Relaxed surfaces of SbPS4 (P-1)

Miller indices refer to the conventional cell with roughly a = 6.3 Å, b = 13.1 Å, c = 22.5 Å, alpha = 90.1°, beta = 90.1°, gamma = 91.8°. A slab's termination, or an adsorbate's site, needn't be the most stable one. Unless it was free, the lattice is the bulk crystal's, which may come from another functional.

A (001) slab with CO added as an adsorbate (1 C, 1 O, 12 P, 48 S and 12 Sb atoms), relaxed in r2SCAN+rVV10 with the first 36 atoms held:
74
Lattice="6.3224 0 0 -0.7696 12.9915 0 0 0 36.6577" pbc="T T F"
S 0.825 2.58 5.892
S 4.199 3.997 6.15
P 5.453 2.666 7.05
S 4.485 0.835 7.125
S 1.335 5.803 7.177
Sb 2.23 3.529 7.792
S 4.015 7.714 8.057
S 0.26 12.037 8.17
P 2.314 6.775 8.722
S 5.944 3.135 8.971
S 3.213 11.108 9.266
Sb 5.389 0.234 9.399
S 1.063 8.222 9.435
P 1.515 12.15 9.774
Sb 5.408 6.568 9.859
S 2.801 5.347 10.091
S 2.77 1.055 10.341
S 0.544 11.288 11.388
S 4.507 8.257 11.499
S 5.949 5.498 12.582
S 5.915 1.157 12.821
P 5.465 7.402 13.127
Sb 1.439 12.944 13.057
Sb 2.24 6.303 13.519
S 3.394 11.269 13.5
S 0.848 8.428 13.64
S 2.772 3.399 13.924
P 4.655 12.717 14.19
S 4.211 7.522 14.732
S 0.036 11.758 14.823
Sb 5.377 2.977 15.11
S 4.47 0.718 15.739
P 2.286 3.862 15.848
S 1.344 5.707 15.794
S 1.027 2.527 16.743
S 3.971 3.911 17.024
S 1.515 9.159 17.126
S 4.464 10.536 17.4
P 3.202 9.209 18.299
S 4.14 7.363 18.359
S 1.013 12.353 18.412
Sb 0.112 10.093 19.04
S 5.45 1.312 19.336
S 1.262 5.567 19.414
P 0.834 0.352 19.965
S 2.716 9.678 20.222
S 4.631 4.649 20.52
S 2.097 1.805 20.645
Sb 3.237 6.775 20.634
P 0.013 5.68 21.023
Sb 4.049 0.133 21.102
S -0.422 11.916 21.337
S 5.848 7.584 21.574
S 0.982 4.829 22.647
S 4.942 1.789 22.773
S 2.716 12.022 23.831
S 2.689 7.742 24.059
Sb 0.081 6.515 24.289
P 3.974 0.928 24.39
S 4.426 4.861 24.704
Sb 0.099 12.842 24.768
S 2.273 1.968 24.895
S -0.453 9.945 25.192
P 3.176 6.307 25.422
S 5.231 1.053 25.991
S 1.479 5.365 26.085
Sb 3.262 9.548 26.363
S 4.158 7.273 26.969
S 0.996 12.242 27.043
P 0.037 10.406 27.115
S 1.296 9.077 28.009
S 4.665 10.477 28.273
C 1.612 2.584 28.842
O 2.415 2.214 29.54

A (001) slab (12 P, 48 S and 12 Sb atoms), relaxed in HSE06+D4 with the first 36 atoms held:
72
Lattice="6.3224 0 0 -0.7696 12.9915 0 0 0 36.6577" pbc="T T F"
S 0.825 2.58 5.892
S 4.199 3.997 6.15
P 5.453 2.666 7.05
S 4.485 0.835 7.125
S 1.335 5.803 7.177
Sb 2.23 3.529 7.792
S 4.015 7.714 8.057
S 0.26 12.037 8.17
P 2.314 6.775 8.722
S 5.944 3.135 8.971
S 3.213 11.108 9.266
Sb 5.389 0.234 9.399
S 1.063 8.222 9.435
P 1.515 12.15 9.774
Sb 5.408 6.568 9.859
S 2.801 5.347 10.091
S 2.77 1.055 10.341
S 0.544 11.288 11.388
S 4.507 8.257 11.499
S 5.949 5.498 12.582
S 5.915 1.157 12.821
P 5.465 7.402 13.127
Sb 1.439 12.944 13.057
Sb 2.24 6.303 13.519
S 3.394 11.269 13.5
S 0.848 8.428 13.64
S 2.772 3.399 13.924
P 4.655 12.717 14.19
S 4.211 7.522 14.732
S 0.036 11.758 14.823
Sb 5.377 2.977 15.11
S 4.47 0.718 15.739
P 2.286 3.862 15.848
S 1.344 5.707 15.794
S 1.027 2.527 16.743
S 3.971 3.911 17.024
S 1.543 9.156 17.102
S 4.485 10.524 17.397
S 4.147 7.364 18.327
P 3.216 9.203 18.28
S 1.019 12.302 18.359
Sb 0.127 10.061 19.001
S 5.474 1.275 19.242
S 1.293 5.582 19.356
P 0.837 0.312 19.89
S 2.725 9.662 20.191
S 4.654 4.665 20.437
S 2.105 1.746 20.573
Sb 3.251 6.763 20.579
P 0.028 5.694 20.943
Sb 4.053 0.084 20.966
S -0.435 11.886 21.25
S 5.86 7.585 21.484
S 4.938 1.744 22.61
S 0.973 4.841 22.564
S 2.71 11.996 23.646
S 2.677 7.736 23.893
P 3.973 0.885 24.214
Sb 0.084 6.534 24.177
S 4.44 4.89 24.552
Sb 0.099 12.831 24.552
S 2.285 1.931 24.713
S -0.456 9.942 24.959
P 3.18 6.323 25.256
S 5.238 0.985 25.803
S 1.497 5.381 25.939
Sb 3.266 9.566 26.14
S 4.157 7.317 26.777
S 1.001 12.226 26.802
P 0.042 10.401 26.868
S 1.305 9.074 27.751
S 4.68 10.486 28.03

A (001) slab with CO added as an adsorbate (1 C, 1 O, 12 P, 48 S and 12 Sb atoms), relaxed in HSE06+D4 with the first 36 atoms held:
74
Lattice="6.3224 0 0 -0.7696 12.9915 0 0 0 36.6577" pbc="T T F"
S 0.825 2.58 5.892
S 4.199 3.997 6.15
P 5.453 2.666 7.05
S 4.485 0.835 7.125
S 1.335 5.803 7.177
Sb 2.23 3.529 7.792
S 4.015 7.714 8.057
S 0.26 12.037 8.17
P 2.314 6.775 8.722
S 5.944 3.135 8.971
S 3.213 11.108 9.266
Sb 5.389 0.234 9.399
S 1.063 8.222 9.435
P 1.515 12.15 9.774
Sb 5.408 6.568 9.859
S 2.801 5.347 10.091
S 2.77 1.055 10.341
S 0.544 11.288 11.388
S 4.507 8.257 11.499
S 5.949 5.498 12.582
S 5.915 1.157 12.821
P 5.465 7.402 13.127
Sb 1.439 12.944 13.057
Sb 2.24 6.303 13.519
S 3.394 11.269 13.5
S 0.848 8.428 13.64
S 2.772 3.399 13.924
P 4.655 12.717 14.19
S 4.211 7.522 14.732
S 0.036 11.758 14.823
Sb 5.377 2.977 15.11
S 4.47 0.718 15.739
P 2.286 3.862 15.848
S 1.344 5.707 15.794
S 1.027 2.527 16.743
S 3.971 3.911 17.024
S 1.537 9.162 17.12
S 4.48 10.528 17.414
S 4.139 7.365 18.34
P 3.212 9.205 18.3
S 1.018 12.31 18.38
Sb 0.122 10.068 19.021
S 5.473 1.284 19.263
S 1.28 5.583 19.37
P 0.835 0.319 19.91
S 2.725 9.664 20.211
S 4.646 4.661 20.451
S 2.103 1.757 20.592
Sb 3.241 6.76 20.593
Sb 4.05 0.096 20.993
P 0.019 5.691 20.962
S -0.435 11.896 21.274
S 5.852 7.581 21.509
S 4.94 1.76 22.635
S 0.969 4.834 22.579
S 2.71 12.015 23.676
S 2.668 7.726 23.912
P 3.977 0.904 24.243
Sb 0.076 6.526 24.198
S 4.431 4.881 24.57
Sb 0.095 12.859 24.587
S 2.289 1.951 24.748
S -0.459 9.949 24.963
P 3.175 6.316 25.278
S 5.239 1.024 25.833
S 1.493 5.372 25.965
Sb 3.262 9.561 26.148
S 4.159 7.312 26.792
S 1.005 12.216 26.828
P 0.037 10.396 26.875
S 1.297 9.061 27.753
S 4.677 10.483 28.04
C 1.463 2.495 28.208
O 2.411 2.492 28.809
